Relaxed structures: P21/c Ag2SiS3(10-1) on P-3m1 La2O3(0001)

1 cell of Ag2SiS3(10-1) on 6 of La2O3(0001), with [010] along [1-100]; the film is strained by +2.8% and +2.0% in the plane and −2.5% along its normal. The learned potential PET-MAD placed the film on the substrate, for up to three pairs of terminations. DFT then relaxed up to 6 Å on each side of the interface, with the rest of the substrate held and the rest of the film rigid, and the same atoms of each slab alone.

The strained slab of P21/c Ag2SiS3(10-1) alone (24 Ag, 36 S and 12 Si atoms), relaxed in r2SCAN+rVV10:
72
Lattice="0 6.7967 0 -11.7723 0 0 0 0 33.6" pbc="T T F"
S -1.803 5.771 6.932
Ag -11.119 0.556 7.035
S -10.094 5.142 6.989
S -0.686 2.496 7.545
Si -0.237 4.67 7.697
Ag -2.852 6.655 8.971
Ag -9.573 6.263 9.284
Si -0.447 2.446 9.688
S -0.171 4.576 9.922
Ag -4.602 2.398 10.026
S -4.475 4.946 10.056
S -7.921 4.605 10.236
S -10.48 1.481 10.439
S -2.202 1.702 10.631
S -6.508 1.006 10.812
Si -6.271 5.612 10.954
Ag -1.414 6.214 11.344
Ag -9.079 3.147 11.94
Ag -3.627 3.8 12.246
Ag -10.939 0.637 12.802
Si -6.316 0.989 13.007
S -6.029 5.626 13.151
S -10.418 5.023 13.318
S -2.179 5.369 13.522
S -4.573 1.955 13.667
S -8.107 1.647 13.883
S -0.7 2.225 14.049
Si -0.451 4.387 14.188
Ag -7.596 4.07 14.393
Ag -3.378 0.166 15.172
Ag -9.392 6.532 15.243
Ag -5.16 2.621 16.021
Si -0.548 2.315 16.216
S -0.293 4.475 16.357
S -4.667 5.05 16.521
S -8.197 4.742 16.739
S -10.591 1.335 16.883
S -2.352 1.681 17.09
S -6.739 1.073 17.253
Si -6.455 5.712 17.4
Ag -1.826 6.069 17.606
Ag -9.402 3.14 18.364
Ag -3.651 3.56 18.46
Ag -11.223 0.637 19.22
Si -6.6 0.989 19.424
S -6.313 5.626 19.569
S -10.701 5.023 19.735
S -2.463 5.369 19.94
S -4.857 1.955 20.084
S -8.391 1.647 20.3
S -0.984 2.225 20.466
Si -0.735 4.387 20.606
Ag -7.88 4.07 20.81
Ag -3.434 0.395 21.389
Ag -9.748 6.543 21.656
Ag -5.635 2.863 22.226
Si -0.746 2.223 22.658
S -0.542 4.408 22.802
S -4.837 5.112 22.988
S -8.31 4.896 23.185
S -10.871 1.219 23.372
S -2.526 1.549 23.572
Ag -2.435 5.803 23.595
S -6.848 1.195 23.689
Si -6.578 5.874 23.93
Ag -9.223 2.883 24.327
Ag -4.163 3.211 24.621
Si -6.811 1.287 25.91
S -6.348 5.93 26.078
S -8.719 1.779 26.627
Ag -7.672 3.976 26.568
S -5.259 2.41 26.673
